Relaxed surfaces of PdHf2 (I4/mmm)

Miller indices refer to the conventional cell with roughly a = 3.2 Å, c = 11.1 Å. A slab's termination, or an adsorbate's site, needn't be the most stable one. Unless it was free, the lattice is the bulk crystal's, which may come from another functional.

A (001) slab (12 Hf and 6 Pd atoms), relaxed in r2SCAN:
18
Lattice="4.6221 0 0 0 4.6221 0 0 0 31.2367" pbc="T T F"
Pd 0 0 7.791
Hf 2.311 0 9.211
Hf 0 2.311 9.213
Hf 0 0 11.217
Hf 2.311 2.311 11.191
Pd 2.311 0 12.912
Pd 0 2.311 12.899
Hf 0 0 14.613
Hf 2.311 2.311 14.629
Hf 2.311 0 16.607
Hf 0 2.311 16.624
Pd 0 0 18.337
Pd 2.311 2.311 18.324
Hf 2.311 0 20.045
Hf 0 2.311 20.019
Hf 0 0 22.024
Hf 2.311 2.311 22.025
Pd 0 2.311 23.446

A (001) slab (6 Hf and 3 Pd atoms), relaxed in r2SCAN with the first 3 atoms held:
9
Lattice="3.2683 0 0 0 3.2683 0 0 0 29.5256" pbc="T T F"
Pd 1.634 1.634 12.912
Hf 0 0 14.623
Hf 1.634 1.634 16.613
Pd 0 0 7.715
Hf 1.634 1.634 9.173
Hf 0 0 11.201
Pd 0 0 18.322
Hf 1.634 1.634 20.029
Hf 0 0 21.958

A (103) slab (14 Hf and 7 Pd atoms), relaxed in r2SCAN:
21
Lattice="3.2683 0 0 -1.6342 7.3025 0 0 0 29.6587" pbc="T T F"
Hf 0 5.236 7.539
Hf 0 0.551 7.614
Pd 1.634 2.917 7.776
Pd 1.634 0.673 9.84
Hf 0 3.076 9.951
Hf 1.634 5.659 10.038
Hf 0 0.891 12.34
Pd 0 5.832 12.41
Hf 1.634 3.468 12.494
Pd 0 3.634 14.829
Hf 1.634 6.005 14.768
Hf 1.634 1.264 14.891
Pd 0 1.437 17.249
Hf 1.634 3.8 17.165
Hf 0 6.378 17.318
Hf 1.634 1.61 19.62
Hf 0 4.192 19.707
Pd 1.634 6.595 19.818
Pd 1.634 4.351 21.883
Hf 0 6.717 22.045
Hf 0 2.033 22.12

A (110) slab (14 Hf and 7 Pd atoms), relaxed in r2SCAN:
21
Lattice="4.6221 0 0 -2.311 5.4122 0 0 0 28.8662" pbc="T T F"
Pd 0 0 7.578
Hf 2.311 1.621 7.607
Hf 0 3.791 7.607
Pd 2.311 0 9.765
Hf 0 1.731 9.799
Hf 2.311 3.681 9.799
Pd 0 0 12.101
Hf 2.311 1.712 12.135
Hf 0 3.7 12.135
Pd 2.311 0 14.433
Hf 0 1.706 14.433
Hf 2.311 3.707 14.433
Hf 2.311 1.712 16.731
Hf 0 3.7 16.731
Pd 0 0 16.765
Pd 2.311 0 19.101
Hf 0 1.731 19.067
Hf 2.311 3.681 19.067
Pd 0 0 21.288
Hf 2.311 1.621 21.26
Hf 0 3.791 21.26

A (107) slab (20 Hf and 10 Pd atoms), relaxed in r2SCAN:
30
Lattice="3.2683 0 0 -1.6342 12.6548 0 0 0 28.6801" pbc="T T F"
Hf 0 3.049 7.676
Pd 0 10.657 8.246
Hf 1.634 5.371 8.585
Hf 0 0.128 8.89
Pd 0 7.492 9.559
Hf 1.634 2.421 10.09
Hf 1.634 9.739 10.206
Pd 0 4.649 10.714
Hf 0 12.084 11.35
Hf 1.634 6.821 11.672
Pd 0 1.611 12.299
Hf 0 9.175 12.763
Hf 1.634 3.876 13.097
Pd 1.634 11.36 13.65
Hf 0 6.219 14.186
Hf 1.634 0.923 14.494
Pd 1.634 8.436 15.03
Hf 0 3.266 15.583
Hf 0 10.622 15.917
Pd 1.634 5.532 16.381
Hf 0 0.321 17.008
Hf 0 7.713 17.33
Pd 1.634 2.493 17.966
Hf 1.634 10.058 18.474
Hf 0 4.721 18.59
Pd 0 12.305 19.121
Hf 1.634 7.014 19.79
Hf 0 1.771 20.095
Pd 0 9.14 20.434
Hf 1.634 4.093 21.004
